Relaxed surfaces of PtIn (P213)

Miller indices refer to the conventional cell with roughly a = 5.3 Å. A slab's termination, or an adsorbate's site, needn't be the most stable one. Unless it was free, the lattice is the bulk crystal's, which may come from another functional.

A (100) slab (12 In and 12 Pt atoms), relaxed in r2SCAN:
24
Lattice="5.2378 0 0 0 5.2378 0 0 0 28.4677" pbc="T T F"
In 1.622 3.166 7.223
Pt 0.824 0.532 7.482
In 3.459 0.714 7.897
Pt 4.292 3.336 8.261
Pt 1.873 4.351 9.836
In 0.782 1.757 9.897
Pt 3.38 1.765 10.743
In 4.447 4.403 10.784
Pt 0.869 0.77 12.459
In 1.863 3.418 12.459
In 3.513 0.829 13.371
Pt 4.511 3.419 13.429
Pt 1.892 4.438 15.038
In 0.895 1.79 15.097
Pt 3.488 1.849 16.009
In 4.482 4.439 16.009
Pt 0.761 0.854 17.724
In 1.828 3.454 17.684
In 3.401 0.862 18.571
Pt 4.491 3.505 18.631
Pt 1.673 4.52 20.206
In 0.84 1.905 20.57
Pt 3.443 2.087 20.985
In 4.241 4.691 21.245

A (210) slab (20 In and 20 Pt atoms), relaxed in r2SCAN:
40
Lattice="5.2378 0 0 0 11.7121 0 0 0 24.4489" pbc="T T F"
In 0.622 9.4 6.968
In 4.74 2.694 7.228
In 2.122 0.66 7.295
In 3.109 5.938 7.525
Pt 2.159 3.387 7.567
Pt 0.464 6.855 7.731
Pt 3.209 8.654 7.812
Pt 4.702 11.674 7.938
In 0.748 4.741 9.484
Pt 1.838 10.704 9.47
Pt 0.893 1.945 9.715
In 1.674 7.878 9.932
In 4.446 9.723 9.944
Pt 3.406 3.904 10.044
In 3.532 1.177 10.186
Pt 4.238 6.85 10.209
In 0.824 0.075 11.829
Pt 1.831 5.933 11.844
In 1.814 3.121 12.139
Pt 3.394 10.893 12.196
In 4.433 5.078 12.31
Pt 0.775 9.018 12.252
Pt 4.45 2.265 12.605
In 3.443 8.124 12.62
Pt 1.62 1.348 14.24
In 0.913 7.022 14.263
Pt 0.787 4.295 14.405
In 4.293 0.321 14.517
In 1.827 10.188 14.505
Pt 3.512 6.254 14.734
In 3.367 3.457 14.964
Pt 4.457 9.207 14.979
Pt 2.083 8.236 16.511
Pt 0.59 11.257 16.637
Pt 3.083 1.344 16.718
In 0.49 2.261 16.924
Pt 4.778 4.811 16.882
In 2.121 5.505 17.221
In 4.741 7.539 17.154
In 3.241 10.51 17.481

A (201) slab (20 In and 20 Pt atoms), relaxed in r2SCAN with the first 16 atoms held:
40
Lattice="5.2378 0 0 0 11.7121 0 0 0 27.3482" pbc="T T F"
In 3.445 9.307 11.548
In 1.792 0.37 11.855
Pt 3.412 4.33 12.025
Pt 1.826 7.135 12.272
Pt 4.445 11.605 12.734
Pt 0.793 2.697 12.981
In 4.411 6.658 13.151
In 0.826 9.432 13.458
In 3.445 2.28 13.89
In 1.792 5.054 14.197
Pt 3.412 9.015 14.367
Pt 1.826 0.107 14.614
Pt 4.445 4.577 15.076
Pt 0.793 7.382 15.323
In 4.411 11.343 15.493
In 0.826 2.405 15.801
In 0.973 2.459 7.727
Pt 3.671 2.019 8.259
Pt 0.633 5.14 8.529
In 4.515 11.104 8.732
In 3.263 4.709 8.768
Pt 1.904 0.076 9.098
In 1.465 7.499 9.486
Pt 1.919 2.612 10.328
Pt 4.079 6.812 10.372
Pt 0.76 9.779 10.651
In 4.504 1.973 10.827
In 0.748 4.872 11.188
In 3.368 6.84 16.161
In 1.885 9.74 16.52
Pt 3.38 1.936 16.698
Pt 1.47 4.895 16.976
Pt 4.538 9.1 17.021
In 4.094 4.215 17.863
Pt 4.53 11.639 18.247
In 1.903 0.608 18.617
In 0.651 7.004 18.574
Pt 3.258 6.575 18.82
Pt 1.056 9.693 19.088
In 3.596 9.256 19.622
